Relaxed crystal structures

HgTe (P3221), relaxed in r2SCAN+rVV10:
{"group": "P3_221", "cell": {"a": 4.558, "c": 10.284}, "sites": [["Hg", "3a", 0.3374, 0, "2/3"], ["Te", "3b", 0.4695, 0, "1/6"]]}

Hg10TiGe4Te20 (I-4), relaxed in r2SCAN+rVV10:
{"group": "I-4", "cell": {"a": 13.722, "c": 12.159}, "sites": [["Ti", "2a", 0, 0, 0], ["Ge", "8g", 0.3999, 0.7996, -0.0007], ["Hg", "2b", 0, 0, 0.5], ["Hg", "8g", 0.3993, 0.8051, 0.5049], ["Hg", "2d", 0, 0.5, 0.75], ["Hg", "8g", 0.1014, 0.2018, 0.2551], ["Te", "8g", 0.1478, 0.0327, 0.1302], ["Te", "8g", 0.5461, 0.8267, 0.1332], ["Te", "8g", 0.9442, 0.6258, 0.1367], ["Te", "8g", 0.3465, 0.4263, 0.1354], ["Te", "8g", 0.7457, 0.2236, 0.1347]]}

PbHg10Ge4Te20 (I-4), relaxed in r2SCAN+rVV10:
{"group": "I-4", "cell": {"a": 13.761, "c": 12.234}, "sites": [["Pb", "2a", 0, 0, 0], ["Ge", "8g", 0.3963, 0.7993, -0.0015], ["Hg", "2b", 0, 0, 0.5], ["Hg", "8g", 0.4023, 0.8029, 0.4966], ["Hg", "2d", 0, 0.5, 0.75], ["Hg", "8g", 0.1017, 0.2025, 0.2528], ["Te", "8g", 0.1587, 0.0288, 0.1497], ["Te", "8g", 0.5411, 0.8274, 0.1324], ["Te", "8g", 0.9454, 0.627, 0.1347], ["Te", "8g", 0.3457, 0.4273, 0.1343], ["Te", "8g", 0.7506, 0.2264, 0.1299]]}

PbHg10Ge4Te20 (I-4), relaxed in r2SCAN:
{"group": "I-4", "cell": {"a": 13.871, "c": 12.426}, "sites": [["Pb", "2a", 0, 0, 0], ["Ge", "8g", 0.3964, 0.7992, -0.0016], ["Hg", "2b", 0, 0, 0.5], ["Hg", "8g", 0.4021, 0.8032, 0.4953], ["Hg", "2d", 0, 0.5, 0.75], ["Hg", "8g", 0.1019, 0.2024, 0.2525], ["Te", "8g", 0.1579, 0.0301, 0.1481], ["Te", "8g", 0.5396, 0.8288, 0.1312], ["Te", "8g", 0.9447, 0.6291, 0.1324], ["Te", "8g", 0.3448, 0.4293, 0.1325], ["Te", "8g", 0.75, 0.2286, 0.1273]]}

Hg8GaGe2AsTe16 (P-4), relaxed in r2SCAN+rVV10:
{"group": "P-4", "cell": {"a": 8.677, "c": 12.074}, "sites": [["As", "1a", 0, 0, 0], ["Ga", "1c", 0.5, 0.5, 0], ["Ge", "2g", 0, 0.5, 0.5019], ["Hg", "1b", 0, 0, 0.5], ["Hg", "1d", 0.5, 0.5, 0.5], ["Hg", "2g", 0, 0.5, 0.0038], ["Hg", "4h", 0.2468, 0.2563, 0.2483], ["Te", "4h", 0.2316, 0.9643, 0.1389], ["Te", "4h", 0.7338, 0.4661, 0.1333], ["Te", "4h", 0.7322, 0.9662, 0.6322], ["Te", "4h", 0.2313, 0.4666, 0.6385]]}

Hg8AlSi2AsTe16 (P-4), relaxed in r2SCAN+rVV10:
{"group": "P-4", "cell": {"a": 8.651, "c": 12.068}, "sites": [["As", "1a", 0, 0, 0], ["Al", "1c", 0.5, 0.5, 0], ["Si", "2g", 0, 0.5, 0.5029], ["Hg", "1b", 0, 0, 0.5], ["Hg", "1d", 0.5, 0.5, 0.5], ["Hg", "2g", 0, 0.5, 0.001], ["Hg", "4h", 0.2456, 0.2561, 0.2484], ["Te", "4h", 0.2305, 0.9632, 0.1403], ["Te", "4h", 0.7349, 0.4664, 0.133], ["Te", "4h", 0.7259, 0.9669, 0.6274], ["Te", "4h", 0.2259, 0.4683, 0.6352]]}

Hg8AlSbSi2Te16 (P-4), relaxed in r2SCAN+rVV10:
{"group": "P-4", "cell": {"a": 8.675, "c": 12.19}, "sites": [["Sb", "1a", 0, 0, 0], ["Al", "1c", 0.5, 0.5, 0], ["Si", "2g", 0, 0.5, 0.5015], ["Hg", "1b", 0, 0, 0.5], ["Hg", "1d", 0.5, 0.5, 0.5], ["Hg", "2g", 0, 0.5, 0.0032], ["Hg", "4h", 0.2473, 0.2597, 0.2514], ["Te", "4h", 0.2424, 0.964, 0.1467], ["Te", "4h", 0.7343, 0.4668, 0.1326], ["Te", "4h", 0.7262, 0.9681, 0.6272], ["Te", "4h", 0.2263, 0.4689, 0.6318]]}
